Relaxed structures from a DFT study of an adlayer of atomic Cl on Si-terminated hexagonal MoSi2(10-11)

They can include metastable forms and reference structures, such as a clean host or a free molecule. Learned potentials proposed many of the starting structures, and made any amorphous part.

A slab (Cl10Mo18Si42), relaxed in rev-vdW-DF2 with the first 27 atoms held:
70
Lattice="10.3614 0 0 -1.1248 10.3002 0 0 0 22.5" pbc="T T F"
Si 4.466 0.665 6
Si 9.451 2.389 6.018
Si 7.545 4.098 6
Si 2.169 5.822 6.018
Si 0.262 7.532 6
Si 5.248 9.255 6.018
Si 1.502 1.751 6.596
Si 4.58 5.184 6.596
Si 7.659 8.617 6.596
Si 7.383 1.099 7.139
Mo 5.476 2.832 7.148
Si 0.1 4.532 7.139
Mo 8.555 6.265 7.148
Si 3.179 7.965 7.139
Mo 1.273 9.699 7.148
Mo 9.818 0.487 7.717
Mo 2.536 3.92 7.717
Mo 5.614 7.354 7.717
Si 3.408 1.566 8.296
Mo 8.417 3.292 8.287
Si 6.487 4.999 8.296
Mo 1.134 6.726 8.287
Si -0.796 8.433 8.296
Mo 4.213 10.159 8.287
Si 0.491 2.657 8.839
Si 3.57 6.09 8.839
Si 6.649 9.524 8.839
Si 1.406 0.366 9.367
Si 6.346 2.099 9.402
Si 4.46 3.791 9.368
Si 9.451 5.574 9.427
Si 7.546 7.236 9.372
Si 2.146 8.993 9.432
Si 1.475 4.889 10.03
Si 4.519 8.33 9.997
Si 8.75 1.427 10.054
Mo 2.348 2.539 10.482
Si 7.373 4.261 10.463
Mo 8.556 9.397 10.504
Si 4.265 0.825 10.645
Mo 5.399 5.956 10.605
Si 0.067 7.686 10.728
Mo 6.705 0.203 11.131
Mo 9.781 3.615 11.113
Mo 2.503 7.043 11.066
Si 0.335 1.282 11.597
Mo 5.336 3.062 11.592
Mo 8.284 6.441 11.634
Si 3.329 4.664 11.742
Si 6.313 8.101 11.69
Mo 1.107 9.938 11.692
Si 7.73 2.36 12.189
Si 3.565 9.197 12.278
Si 0.372 5.758 12.351
Si 1.353 3.377 12.681
Si 6.678 4.782 12.803
Si 4.348 6.991 12.819
Si 8.424 8.918 12.978
Si 6.463 10.126 13.465
Si 3.52 0.477 13.684
Cl 4.702 2.245 13.896
Cl -0.012 9.223 13.926
Cl 8.146 7.11 14.175
Cl 8.402 1.761 14.367
Cl 0.751 6.046 14.409
Cl 1.429 2.728 14.663
Cl 4.095 6.407 14.786
Cl 6.759 4.561 14.898
Cl 5.587 9.476 15.243
Cl 2.289 10.261 15.686

A slab (Cl12Mo18Si42), relaxed in rev-vdW-DF2 with the first 27 atoms held:
72
Lattice="10.3614 0 0 -1.1248 10.3002 0 0 0 22.5" pbc="T T F"
Si 4.466 0.665 6
Si 9.451 2.389 6.018
Si 7.545 4.098 6
Si 2.169 5.822 6.018
Si 0.262 7.532 6
Si 5.248 9.255 6.018
Si 1.502 1.751 6.596
Si 4.58 5.184 6.596
Si 7.659 8.617 6.596
Si 7.383 1.099 7.139
Mo 5.476 2.832 7.148
Si 0.1 4.532 7.139
Mo 8.555 6.265 7.148
Si 3.179 7.965 7.139
Mo 1.273 9.699 7.148
Mo 9.818 0.487 7.717
Mo 2.536 3.92 7.717
Mo 5.614 7.354 7.717
Si 3.408 1.566 8.296
Mo 8.417 3.292 8.287
Si 6.487 4.999 8.296
Mo 1.134 6.726 8.287
Si -0.796 8.433 8.296
Mo 4.213 10.159 8.287
Si 0.491 2.657 8.839
Si 3.57 6.09 8.839
Si 6.649 9.524 8.839
Si 1.398 0.376 9.326
Si 4.477 3.809 9.326
Si 7.556 7.243 9.325
Si 6.374 2.104 9.404
Si 9.453 5.537 9.404
Si 2.17 8.97 9.403
Si 8.736 1.469 10.142
Si 1.453 4.902 10.142
Si 4.532 8.335 10.142
Si 4.28 0.827 10.526
Mo 2.376 2.531 10.542
Si 7.358 4.261 10.526
Mo 5.455 5.965 10.543
Si 0.076 7.694 10.526
Mo 8.534 9.398 10.543
Mo 6.714 0.175 11.149
Mo 9.792 3.608 11.149
Mo 2.51 7.042 11.149
Mo 5.285 3.056 11.539
Mo 8.364 6.49 11.538
Mo 1.081 9.924 11.539
Si 0.296 1.275 11.707
Si 3.375 4.708 11.707
Si 6.454 8.141 11.707
Si 7.664 2.645 12.293
Si 0.381 6.08 12.294
Si 3.46 9.512 12.293
Si 2.678 1.547 12.973
Si 5.758 4.98 12.973
Si 8.837 8.414 12.973
Si 7.535 0.658 13.496
Si 0.251 4.093 13.496
Si 3.331 7.525 13.495
Cl 4.645 2.046 13.698
Cl 7.724 5.48 13.699
Cl 0.443 8.913 13.699
Cl 9.592 0.888 14.116
Cl 2.311 4.32 14.111
Cl 5.388 7.755 14.115
Cl 2.031 1.38 14.998
Cl 5.11 4.812 14.997
Cl 8.189 8.246 14.996
Cl 6.77 0.566 15.423
Cl 9.853 4.002 15.425
Cl 2.568 7.428 15.423

A slab (Cl12Mo18Si42), relaxed in rev-vdW-DF2 with the first 27 atoms held:
72
Lattice="10.3614 0 0 -1.1248 10.3002 0 0 0 22.5" pbc="T T F"
Si 4.466 0.665 6
Si 9.451 2.389 6.018
Si 7.545 4.098 6
Si 2.169 5.822 6.018
Si 0.262 7.532 6
Si 5.248 9.255 6.018
Si 1.502 1.751 6.596
Si 4.58 5.184 6.596
Si 7.659 8.617 6.596
Si 7.383 1.099 7.139
Mo 5.476 2.832 7.148
Si 0.1 4.532 7.139
Mo 8.555 6.265 7.148
Si 3.179 7.965 7.139
Mo 1.273 9.699 7.148
Mo 9.818 0.487 7.717
Mo 2.536 3.92 7.717
Mo 5.614 7.354 7.717
Si 3.408 1.566 8.296
Mo 8.417 3.292 8.287
Si 6.487 4.999 8.296
Mo 1.134 6.726 8.287
Si -0.796 8.433 8.296
Mo 4.213 10.159 8.287
Si 0.491 2.657 8.839
Si 3.57 6.09 8.839
Si 6.649 9.524 8.839
Si 4.472 3.804 9.315
Si 7.563 7.233 9.34
Si 1.389 0.372 9.361
Si 6.378 2.091 9.406
Si 9.446 5.527 9.418
Si 2.145 8.96 9.429
Si 8.771 1.494 10.041
Si 1.452 4.872 10.106
Si 4.482 8.382 10.103
Mo 2.361 2.517 10.498
Mo 5.433 6.01 10.474
Mo 8.53 9.406 10.516
Si 4.298 0.718 10.551
Si 7.32 4.245 10.642
Si 0.082 7.736 10.555
Mo 6.745 0.203 11.156
Mo 2.524 7.023 11.231
Mo 9.766 3.672 11.253
Mo 5.182 2.974 11.526
Mo 8.349 6.473 11.608
Si 6.404 8.083 11.583
Mo 1.124 9.978 11.64
Si 3.372 4.673 11.681
Si 0.401 1.404 11.779
Si 0.383 5.942 12.172
Si 7.491 2.498 12.478
Si 8.809 0.392 12.574
Si 3.671 1.398 12.881
Si 4.511 6.64 12.875
Si 8.802 8.422 12.858
Si 2.795 8.716 13.076
Si 5.436 4.502 13.432
Cl 4.601 10.017 13.397
Cl 7.444 5.431 13.705
Si 0.127 3.723 13.774
Cl 0.086 9.299 13.852
Cl 2.226 4.258 14.034
Cl 7.544 9.469 14.486
Cl 7.473 2.25 14.606
Cl 5.291 7.378 14.718
Cl 3.463 1.394 14.96
Cl 0.251 1.999 14.969
Cl 2.472 8.314 15.112
Cl -0.41 5.127 15.275
Cl 5.097 4.214 15.468

A slab (Cl12Mo18Si42), relaxed in rev-vdW-DF2 with the first 27 atoms held:
72
Lattice="10.3614 0 0 -1.1248 10.3002 0 0 0 22.5" pbc="T T F"
Si 4.466 0.665 6
Si 9.451 2.389 6.018
Si 7.545 4.098 6
Si 2.169 5.822 6.018
Si 0.262 7.532 6
Si 5.248 9.255 6.018
Si 1.502 1.751 6.596
Si 4.58 5.184 6.596
Si 7.659 8.617 6.596
Si 7.383 1.099 7.139
Mo 5.476 2.832 7.148
Si 0.1 4.532 7.139
Mo 8.555 6.265 7.148
Si 3.179 7.965 7.139
Mo 1.273 9.699 7.148
Mo 9.818 0.487 7.717
Mo 2.536 3.92 7.717
Mo 5.614 7.354 7.717
Si 3.408 1.566 8.296
Mo 8.417 3.292 8.287
Si 6.487 4.999 8.296
Mo 1.134 6.726 8.287
Si -0.796 8.433 8.296
Mo 4.213 10.159 8.287
Si 0.491 2.657 8.839
Si 3.57 6.09 8.839
Si 6.649 9.524 8.839
Si 4.456 3.808 9.333
Si 1.393 0.381 9.352
Si 6.348 2.105 9.386
Si 9.462 5.536 9.421
Si 7.554 7.203 9.369
Si 2.138 8.969 9.399
Si 1.499 4.912 10.033
Si 8.759 1.464 10.098
Si 4.572 8.275 10.063
Si 4.283 0.83 10.48
Mo 8.546 9.4 10.524
Mo 2.278 2.534 10.607
Si 7.294 4.183 10.587
Mo 5.483 5.921 10.55
Si 0.126 7.674 10.603
Mo 6.659 0.197 11.052
Mo 9.718 3.701 11.152
Mo 2.562 7.077 11.198
Mo 5.186 2.944 11.527
Mo 8.471 6.442 11.627
Si 6.556 8.249 11.574
Mo 1.108 9.974 11.56
Si 3.414 4.72 11.793
Si 0.22 1.238 11.853
Si 3.388 9.272 12.088
Si 7.559 2.243 12.268
Si 0.615 6.097 12.523
Si 1.346 3.743 12.701
Si 3.461 1.542 12.773
Si 8.979 8.558 12.822
Si 5.943 6.587 13.057
Cl 8.689 4.63 13.265
Si 3.626 6.935 13.544
Cl 4.825 10.079 13.481
Si 9.102 1.293 13.792
Cl 6.094 3.096 13.851
Cl 0.354 9.321 13.88
Cl 7.697 9.415 14.508
Cl 3.63 5.051 14.593
Cl 0.513 6.314 14.643
Cl 0.974 3.109 14.654
Cl 3.517 1.417 14.864
Cl 6.755 6.333 14.987
Cl 3.267 8.098 15.264
Cl 8.667 1.962 15.725

A slab (Cl12Mo18Si42), relaxed in rev-vdW-DF2 with the first 27 atoms held:
72
Lattice="10.3614 0 0 -1.1248 10.3002 0 0 0 22.5" pbc="T T F"
Si 4.466 0.665 6
Si 9.451 2.389 6.018
Si 7.545 4.098 6
Si 2.169 5.822 6.018
Si 0.262 7.532 6
Si 5.248 9.255 6.018
Si 1.502 1.751 6.596
Si 4.58 5.184 6.596
Si 7.659 8.617 6.596
Si 7.383 1.099 7.139
Mo 5.476 2.832 7.148
Si 0.1 4.532 7.139
Mo 8.555 6.265 7.148
Si 3.179 7.965 7.139
Mo 1.273 9.699 7.148
Mo 9.818 0.487 7.717
Mo 2.536 3.92 7.717
Mo 5.614 7.354 7.717
Si 3.408 1.566 8.296
Mo 8.417 3.292 8.287
Si 6.487 4.999 8.296
Mo 1.134 6.726 8.287
Si -0.796 8.433 8.296
Mo 4.213 10.159 8.287
Si 0.491 2.657 8.839
Si 3.57 6.09 8.839
Si 6.649 9.524 8.839
Si 1.379 0.357 9.353
Si 6.334 2.042 9.43
Si 4.488 3.804 9.36
Si 9.463 5.556 9.392
Si 7.558 7.216 9.394
Si 2.184 8.989 9.415
Si 1.484 4.887 9.965
Si 8.712 1.501 10.079
Si 4.578 8.307 10.063
Mo 2.36 2.548 10.449
Si 7.34 4.116 10.514
Mo 8.486 9.431 10.5
Si 4.212 0.805 10.646
Si 0.046 7.757 10.578
Mo 5.478 5.96 10.722
Mo 6.66 0.109 11.136
Mo 9.83 3.725 11.123
Mo 2.532 7.057 11.096
Mo 5.247 3.003 11.612
Mo 1.05 9.949 11.619
Si 0.279 1.332 11.746
Si 3.24 4.6 11.69
Mo 8.464 6.405 11.683
Si 6.589 8.148 11.733
Si 0.56 5.921 12.105
Si 3.407 9.359 12.419
Si 8.75 0.277 12.613
Si 1.288 3.479 12.914
Si 6.239 4.781 12.906
Si 4.256 6.824 12.913
Si 6.838 1.676 13.018
Cl 8.585 4.315 13.201
Si 2.284 1.393 13.447
Si 9.058 7.619 13.733
Cl 0.581 8.642 13.793
Cl 4.172 2.465 13.901
Cl 5.782 7.915 14.06
Cl 3.402 9.627 14.55
Cl 8.105 9.636 14.549
Cl 3.353 6.095 14.643
Cl 0.859 4.262 14.838
Cl 6.243 4.92 14.985
Cl 7.088 1.702 15.082
Cl 1.75 1.073 15.452
Cl 9.087 6.82 15.649

A slab (Cl13Mo18Si42), relaxed in rev-vdW-DF2 with the first 27 atoms held:
73
Lattice="10.3614 0 0 -1.1248 10.3002 0 0 0 22.5" pbc="T T F"
Si 4.466 0.665 6
Si 9.451 2.389 6.018
Si 7.545 4.098 6
Si 2.169 5.822 6.018
Si 0.262 7.532 6
Si 5.248 9.255 6.018
Si 1.502 1.751 6.596
Si 4.58 5.184 6.596
Si 7.659 8.617 6.596
Si 7.383 1.099 7.139
Mo 5.476 2.832 7.148
Si 0.1 4.532 7.139
Mo 8.555 6.265 7.148
Si 3.179 7.965 7.139
Mo 1.273 9.699 7.148
Mo 9.818 0.487 7.717
Mo 2.536 3.92 7.717
Mo 5.614 7.354 7.717
Si 3.408 1.566 8.296
Mo 8.417 3.292 8.287
Si 6.487 4.999 8.296
Mo 1.134 6.726 8.287
Si -0.796 8.433 8.296
Mo 4.213 10.159 8.287
Si 0.491 2.657 8.839
Si 3.57 6.09 8.839
Si 6.649 9.524 8.839
Si 1.411 0.357 9.327
Si 7.566 7.219 9.316
Si 6.381 2.118 9.407
Si 4.473 3.796 9.379
Si 9.467 5.525 9.427
Si 2.173 8.985 9.426
Si 8.755 1.455 10.027
Si 1.476 4.893 10.136
Si 4.509 8.318 10.075
Mo 8.523 9.433 10.446
Mo 2.385 2.551 10.485
Mo 5.444 5.979 10.481
Si 4.281 0.869 10.611
Si 7.365 4.297 10.64
Si 0.047 7.764 10.641
Mo 6.76 0.168 11.107
Mo 9.808 3.598 11.136
Mo 2.483 7.072 11.129
Si 0.33 1.261 11.512
Si 6.464 8.142 11.547
Mo 8.347 6.551 11.603
Mo 1.1 9.978 11.642
Mo 5.346 3.08 11.689
Si 3.365 4.742 11.726
Si 7.702 2.304 12.178
Si 3.546 9.348 12.223
Si 0.355 6.028 12.28
Si 8.385 8.374 13.446
Si 6.594 10.001 13.402
Si 2.807 1.268 13.508
Si 2.374 3.551 13.493
Si 3.21 7.468 13.483
Cl 0.205 3.273 13.588
Si 5.98 4.449 13.675
Cl 7.938 5.299 13.724
Cl 0.046 9.132 13.739
Cl 4.914 1.692 13.796
Cl 5.127 6.514 14.268
Cl 8.316 1.695 14.355
Cl 0.451 6.073 14.381
Cl 5.486 9.582 15.145
Cl 2.85 4.238 15.396
Cl 2.634 7.967 15.408
Cl 2.387 0.913 15.544
Cl 8.254 7.855 15.498
Cl 6.114 3.866 15.681

A slab (Cl13Mo18Si42), relaxed in rev-vdW-DF2 with the first 27 atoms held:
73
Lattice="10.3614 0 0 -1.1248 10.3002 0 0 0 22.5" pbc="T T F"
Si 4.466 0.665 6
Si 9.451 2.389 6.018
Si 7.545 4.098 6
Si 2.169 5.822 6.018
Si 0.262 7.532 6
Si 5.248 9.255 6.018
Si 1.502 1.751 6.596
Si 4.58 5.184 6.596
Si 7.659 8.617 6.596
Si 7.383 1.099 7.139
Mo 5.476 2.832 7.148
Si 0.1 4.532 7.139
Mo 8.555 6.265 7.148
Si 3.179 7.965 7.139
Mo 1.273 9.699 7.148
Mo 9.818 0.487 7.717
Mo 2.536 3.92 7.717
Mo 5.614 7.354 7.717
Si 3.408 1.566 8.296
Mo 8.417 3.292 8.287
Si 6.487 4.999 8.296
Mo 1.134 6.726 8.287
Si -0.796 8.433 8.296
Mo 4.213 10.159 8.287
Si 0.491 2.657 8.839
Si 3.57 6.09 8.839
Si 6.649 9.524 8.839
Si 1.411 0.357 9.327
Si 7.565 7.219 9.316
Si 6.381 2.118 9.407
Si 4.474 3.796 9.379
Si 9.467 5.525 9.427
Si 2.173 8.985 9.426
Si 8.755 1.455 10.027
Si 1.475 4.893 10.135
Si 4.51 8.318 10.075
Mo 8.523 9.433 10.447
Mo 2.385 2.552 10.485
Mo 5.444 5.978 10.481
Si 4.281 0.87 10.612
Si 7.364 4.297 10.641
Si 0.047 7.764 10.642
Mo 6.761 0.168 11.107
Mo 9.808 3.597 11.136
Mo 2.484 7.072 11.129
Si 0.331 1.261 11.511
Si 6.464 8.141 11.548
Mo 8.347 6.551 11.603
Mo 1.1 9.979 11.643
Mo 5.346 3.08 11.691
Si 3.365 4.742 11.725
Si 7.702 2.304 12.177
Si 3.545 9.347 12.222
Si 0.355 6.027 12.281
Si 8.384 8.374 13.445
Si 6.594 10.003 13.403
Si 2.809 1.266 13.512
Si 2.377 3.548 13.493
Si 3.209 7.468 13.483
Cl 0.209 3.269 13.587
Si 5.982 4.45 13.676
Cl 7.939 5.3 13.725
Cl 0.046 9.133 13.739
Cl 4.915 1.69 13.798
Cl 5.127 6.51 14.269
Cl 8.32 1.688 14.36
Cl 0.45 6.07 14.381
Cl 5.485 9.577 15.145
Cl 2.85 4.236 15.397
Cl 2.633 7.963 15.408
Cl 2.392 0.909 15.548
Cl 8.256 7.856 15.498
Cl 6.117 3.867 15.683

A slab (Cl13Mo18Si42), relaxed in rev-vdW-DF2 with the first 27 atoms held:
73
Lattice="10.3614 0 0 -1.1248 10.3002 0 0 0 22.5" pbc="T T F"
Si 4.466 0.665 6
Si 9.451 2.389 6.018
Si 7.545 4.098 6
Si 2.169 5.822 6.018
Si 0.262 7.532 6
Si 5.248 9.255 6.018
Si 1.502 1.751 6.596
Si 4.58 5.184 6.596
Si 7.659 8.617 6.596
Si 7.383 1.099 7.139
Mo 5.476 2.832 7.148
Si 0.1 4.532 7.139
Mo 8.555 6.265 7.148
Si 3.179 7.965 7.139
Mo 1.273 9.699 7.148
Mo 9.818 0.487 7.717
Mo 2.536 3.92 7.717
Mo 5.614 7.354 7.717
Si 3.408 1.566 8.296
Mo 8.417 3.292 8.287
Si 6.487 4.999 8.296
Mo 1.134 6.726 8.287
Si -0.796 8.433 8.296
Mo 4.213 10.159 8.287
Si 0.491 2.657 8.839
Si 3.57 6.09 8.839
Si 6.649 9.524 8.839
Si 1.391 0.365 9.343
Si 7.564 7.233 9.325
Si 6.352 2.1 9.435
Si 4.465 3.807 9.358
Si 9.459 5.518 9.407
Si 2.186 9.029 9.407
Si 4.554 8.344 10.005
Si 8.707 1.471 10.143
Si 1.479 4.887 10.128
Mo 2.367 2.545 10.479
Mo 5.442 5.979 10.466
Si 0.065 7.74 10.543
Mo 8.524 9.41 10.518
Si 7.346 4.279 10.589
Si 4.277 0.835 10.695
Mo 2.515 7.081 11.01
Mo 6.695 0.18 11.222
Mo 9.806 3.62 11.179
Mo 8.375 6.471 11.531
Si 0.323 1.264 11.621
Mo 5.264 3.118 11.647
Mo 1.091 9.96 11.618
Si 6.402 8.1 11.671
Si 3.242 4.671 11.848
Si 7.634 2.489 12.238
Si 0.408 6.075 12.249
Si 3.439 9.235 12.432
Si 4.42 6.959 12.544
Si 8.691 8.471 12.882
Si 2.527 1.351 13.477
Si 7.599 0.581 13.61
Cl -0.073 3.624 13.697
Si 2.114 3.667 13.744
Si 6.085 4.328 13.715
Cl 0.235 8.953 13.704
Cl 4.63 1.92 13.771
Cl 7.861 5.496 13.756
Cl 9.642 0.851 14.198
Cl 1.024 6.277 14.296
Cl 4.754 6.176 14.53
Cl 3.414 9.04 14.568
Cl 7.598 8.328 14.716
Cl 2.221 0.844 15.517
Cl 6.9 0.605 15.559
Cl 6.289 3.75 15.707
Cl 2.61 4.008 15.743

A slab (Cl13Mo18Si42), relaxed in rev-vdW-DF2 with the first 27 atoms held:
73
Lattice="10.3614 0 0 -1.1248 10.3002 0 0 0 22.5" pbc="T T F"
Si 4.466 0.665 6
Si 9.451 2.389 6.018
Si 7.545 4.098 6
Si 2.169 5.822 6.018
Si 0.262 7.532 6
Si 5.248 9.255 6.018
Si 1.502 1.751 6.596
Si 4.58 5.184 6.596
Si 7.659 8.617 6.596
Si 7.383 1.099 7.139
Mo 5.476 2.832 7.148
Si 0.1 4.532 7.139
Mo 8.555 6.265 7.148
Si 3.179 7.965 7.139
Mo 1.273 9.699 7.148
Mo 9.818 0.487 7.717
Mo 2.536 3.92 7.717
Mo 5.614 7.354 7.717
Si 3.408 1.566 8.296
Mo 8.417 3.292 8.287
Si 6.487 4.999 8.296
Mo 1.134 6.726 8.287
Si -0.796 8.433 8.296
Mo 4.213 10.159 8.287
Si 0.491 2.657 8.839
Si 3.57 6.09 8.839
Si 6.649 9.524 8.839
Si 1.419 0.356 9.328
Si 7.565 7.226 9.298
Si 6.37 2.109 9.415
Si 4.47 3.804 9.371
Si 9.458 5.509 9.411
Si 2.177 8.989 9.414
Si 8.742 1.444 10.055
Si 1.473 4.88 10.114
Si 4.503 8.333 10.093
Mo 2.386 2.555 10.496
Mo 5.443 5.99 10.478
Mo 8.528 9.412 10.473
Si 4.28 0.871 10.633
Si 7.358 4.301 10.619
Si 0.071 7.717 10.562
Mo 2.474 7.074 11.126
Mo 6.707 0.193 11.233
Mo 9.802 3.573 11.176
Si 0.351 1.248 11.519
Mo 8.36 6.488 11.542
Si 6.475 8.146 11.518
Mo 1.119 9.966 11.639
Mo 5.331 3.132 11.697
Si 3.354 4.77 11.711
Si 7.686 2.376 12.155
Si 0.35 5.983 12.26
Si 3.498 9.319 12.256
Si 8.795 8.553 12.743
Si 2.236 3.562 13.412
Si 2.715 1.284 13.454
Si 3.157 7.445 13.508
Si 7.031 0.007 13.672
Cl 0.094 3.199 13.665
Si 5.982 4.555 13.655
Cl 4.785 1.894 13.82
Cl 7.886 5.513 13.778
Cl 0.217 8.995 13.779
Cl 5.116 6.65 14.233
Cl 0.355 6.015 14.384
Cl 8.099 1.761 14.506
Cl 7.626 8.917 14.583
Cl 2.809 4.234 15.303
Cl 2.31 0.923 15.505
Cl 2.555 7.787 15.473
Cl 4.915 9.882 15.461
Cl 6.044 4.026 15.69

A slab (Cl14Mo18Si42), relaxed in rev-vdW-DF2 with the first 27 atoms held:
74
Lattice="10.3614 0 0 -1.1248 10.3002 0 0 0 22.5" pbc="T T F"
Si 4.466 0.665 6
Si 9.451 2.389 6.018
Si 7.545 4.098 6
Si 2.169 5.822 6.018
Si 0.262 7.532 6
Si 5.248 9.255 6.018
Si 1.502 1.751 6.596
Si 4.58 5.184 6.596
Si 7.659 8.617 6.596
Si 7.383 1.099 7.139
Mo 5.476 2.832 7.148
Si 0.1 4.532 7.139
Mo 8.555 6.265 7.148
Si 3.179 7.965 7.139
Mo 1.273 9.699 7.148
Mo 9.818 0.487 7.717
Mo 2.536 3.92 7.717
Mo 5.614 7.354 7.717
Si 3.408 1.566 8.296
Mo 8.417 3.292 8.287
Si 6.487 4.999 8.296
Mo 1.134 6.726 8.287
Si -0.796 8.433 8.296
Mo 4.213 10.159 8.287
Si 0.491 2.657 8.839
Si 3.57 6.09 8.839
Si 6.649 9.524 8.839
Si 1.374 0.357 9.335
Si 4.488 3.801 9.342
Si 7.546 7.213 9.363
Si 2.155 8.962 9.404
Si 6.411 2.111 9.453
Si 9.439 5.56 9.45
Si 1.451 4.906 10.001
Si 4.539 8.295 10.056
Si 8.714 1.506 10.191
Si 4.293 0.849 10.443
Mo 2.343 2.521 10.497
Mo 5.445 5.957 10.533
Mo 8.53 9.413 10.479
Si 7.356 4.201 10.679
Si 0.082 7.728 10.675
Mo 6.659 0.105 11.135
Mo 2.484 7.069 11.114
Mo 9.811 3.688 11.197
Mo 5.257 3.004 11.63
Si 3.335 4.675 11.638
Si 6.457 8.142 11.615
Mo 1.169 9.991 11.564
Si 0.304 1.264 11.711
Mo 8.377 6.583 11.675
Si 3.499 9.279 12.097
Si 0.392 5.919 12.412
Si 1.491 3.622 12.651
Si 3.858 1.337 12.944
Si 5.444 5.123 12.957
Si 8.857 8.325 13.441
Si 6.707 2.715 13.515
Cl 8.87 3.231 13.473
Cl 3.407 7.706 13.521
Cl 7.389 0.383 13.597
Si 9.661 0.344 13.674
Cl 7.329 5.745 13.842
Cl 0.572 9.121 13.811
Cl 1.823 2.838 14.542
Cl 0.675 5.91 14.53
Cl 4.349 5.179 14.748
Cl 4.214 0.637 14.931
Cl 8.57 7.888 15.536
Cl 6.604 2.856 15.569
Cl 9.848 0.891 15.661
Si 5.711 8.142 16.311
Cl 5.891 9.841 17.548
Cl 6.043 6.589 17.697

A slab (Cl14Mo18Si42), relaxed in rev-vdW-DF2 with the first 27 atoms held:
74
Lattice="10.3614 0 0 -1.1248 10.3002 0 0 0 22.5" pbc="T T F"
Si 4.466 0.665 6
Si 9.451 2.389 6.018
Si 7.545 4.098 6
Si 2.169 5.822 6.018
Si 0.262 7.532 6
Si 5.248 9.255 6.018
Si 1.502 1.751 6.596
Si 4.58 5.184 6.596
Si 7.659 8.617 6.596
Si 7.383 1.099 7.139
Mo 5.476 2.832 7.148
Si 0.1 4.532 7.139
Mo 8.555 6.265 7.148
Si 3.179 7.965 7.139
Mo 1.273 9.699 7.148
Mo 9.818 0.487 7.717
Mo 2.536 3.92 7.717
Mo 5.614 7.354 7.717
Si 3.408 1.566 8.296
Mo 8.417 3.292 8.287
Si 6.487 4.999 8.296
Mo 1.134 6.726 8.287
Si -0.796 8.433 8.296
Mo 4.213 10.159 8.287
Si 0.491 2.657 8.839
Si 3.57 6.09 8.839
Si 6.649 9.524 8.839
Si 4.476 3.777 9.339
Si 7.544 7.233 9.337
Si 1.386 0.36 9.366
Si 6.397 2.104 9.421
Si 9.461 5.594 9.408
Si 2.159 8.973 9.436
Si 1.469 4.889 9.982
Si 4.563 8.302 10.035
Si 8.786 1.443 10.124
Mo 2.364 2.529 10.456
Mo 5.438 5.969 10.495
Mo 8.527 9.396 10.489
Si 4.281 0.893 10.648
Si 7.345 4.328 10.592
Si 0.095 7.707 10.67
Mo 9.797 3.639 10.997
Mo 6.73 0.215 11.136
Mo 2.528 7.03 11.156
Mo 5.295 3.108 11.606
Si 3.327 4.643 11.644
Mo 8.364 6.562 11.607
Mo 1.089 9.972 11.636
Si 6.386 8.137 11.689
Si 0.203 1.231 11.85
Si 3.481 9.276 12.103
Si 7.699 2.591 12.224
Si 0.296 5.736 12.358
Si 1.36 3.537 12.538
Si 5.7 4.796 13.386
Si 5.163 7.064 13.456
Si 8.815 8.224 13.53
Cl 7.302 0.045 13.632
Cl 7.713 5.523 13.741
Cl 3.033 6.648 13.674
Cl 0.586 8.677 13.738
Si 9.477 0.223 13.776
Cl 4.666 2.088 13.792
Si 2.999 0.746 13.901
Cl 8.257 2.759 14.282
Cl 3.506 9.464 14.354
Cl 1.578 2.838 14.504
Cl 0.403 5.652 14.51
Cl 5.279 4.428 15.428
Cl 5.574 7.604 15.434
Cl 8.7 7.706 15.58
Cl 9.785 0.581 15.8
Cl 2.736 0.603 16.007

A slab (Cl14Mo18Si42), relaxed in rev-vdW-DF2 with the first 27 atoms held:
74
Lattice="10.3614 0 0 -1.1248 10.3002 0 0 0 22.5" pbc="T T F"
Si 4.466 0.665 6
Si 9.451 2.389 6.018
Si 7.545 4.098 6
Si 2.169 5.822 6.018
Si 0.262 7.532 6
Si 5.248 9.255 6.018
Si 1.502 1.751 6.596
Si 4.58 5.184 6.596
Si 7.659 8.617 6.596
Si 7.383 1.099 7.139
Mo 5.476 2.832 7.148
Si 0.1 4.532 7.139
Mo 8.555 6.265 7.148
Si 3.179 7.965 7.139
Mo 1.273 9.699 7.148
Mo 9.818 0.487 7.717
Mo 2.536 3.92 7.717
Mo 5.614 7.354 7.717
Si 3.408 1.566 8.296
Mo 8.417 3.292 8.287
Si 6.487 4.999 8.296
Mo 1.134 6.726 8.287
Si -0.796 8.433 8.296
Mo 4.213 10.159 8.287
Si 0.491 2.657 8.839
Si 3.57 6.09 8.839
Si 6.649 9.524 8.839
Si 7.571 7.227 9.344
Si 1.38 0.37 9.36
Si 4.466 3.796 9.356
Si 9.439 5.541 9.44
Si 2.144 8.959 9.409
Si 6.404 2.101 9.457
Si 1.467 4.9 10.024
Si 4.524 8.315 10.053
Si 8.727 1.507 10.219
Si 4.282 0.824 10.45
Mo 2.361 2.531 10.526
Mo 5.459 5.988 10.467
Mo 8.565 9.412 10.461
Si 0.096 7.688 10.63
Si 7.359 4.177 10.657
Mo 2.491 7.062 11.124
Mo 6.637 0.118 11.169
Mo 9.799 3.683 11.231
Mo 8.353 6.531 11.629
Si 6.472 8.166 11.578
Mo 1.169 9.966 11.593
Mo 5.25 3.037 11.684
Si 3.357 4.719 11.744
Si 0.303 1.253 11.799
Si 3.505 9.242 12.144
Si 0.362 5.931 12.425
Si 1.487 3.634 12.689
Si 5.756 5.202 12.711
Si 8.826 8.607 12.827
Si 3.835 1.305 12.928
Si 6.701 2.699 13.548
Cl 8.825 3.31 13.548
Cl 7.37 0.435 13.648
Cl 3.448 7.552 13.557
Cl 0.499 9.116 13.836
Si 9.678 0.363 13.86
Cl 7.21 5.967 14.073
Cl 1.693 2.91 14.635
Cl 0.471 6.007 14.563
Cl 4.112 0.677 14.957
Cl 6.46 2.943 15.59
Cl 9.715 0.625 15.924
Cl 3.971 5.534 16.367
Cl 5.477 8.513 16.367
Si 5.152 6.807 17.437
Cl 6.942 5.917 17.826
Cl 4.219 7.273 19.182
